Relaxed crystal structures

Pt2Ag3 (R-3m), relaxed in r2SCAN+rVV10:
{"group": "R-3m", "cell": {"a": 2.797, "c": 35.368}, "sites": [["Pt", "6c", 0, 0, 0.3998], ["Ag", "3a", 0, 0, 0], ["Ag", "6c", 0, 0, 0.2003]]}

Pt2Au3 (R-3m), relaxed in r2SCAN+rVV10:
{"group": "R-3m", "cell": {"a": 2.837, "c": 35.106}, "sites": [["Pt", "6c", 0, 0, 0.3995], ["Au", "3a", 0, 0, 0], ["Au", "6c", 0, 0, 0.2008]]}

Ca3Pt2 (R-3), relaxed in r2SCAN+rVV10:
{"group": "R-3", "cell": {"a": 8.726, "c": 16.764}, "sites": [["Ca", "3a", 0, 0, 0], ["Ca", "6c", 0, 0, 0.2004], ["Ca", "18f", 0.0073, 0.2605, 0.594], ["Pt", "18f", 0.02, 0.6129, 0.5667]]}

La3Pt2 (R-3), relaxed in r2SCAN+rVV10:
{"group": "R-3", "cell": {"a": 9.089, "c": 17.314}, "sites": [["La", "3a", 0, 0, 0], ["La", "6c", 0, 0, 0.1993], ["La", "18f", 0.0137, 0.2607, 0.5915], ["Pt", "18f", 0.0174, 0.614, 0.5712]]}

Y3Pt2 (R-3), relaxed in r2SCAN+rVV10:
{"group": "R-3", "cell": {"a": 8.675, "c": 16.601}, "sites": [["Y", "3a", 0, 0, 0], ["Y", "6c", 0, 0, 0.1999], ["Y", "18f", 0.0085, 0.2568, 0.5924], ["Pt", "18f", 0.0171, 0.6171, 0.5704]]}
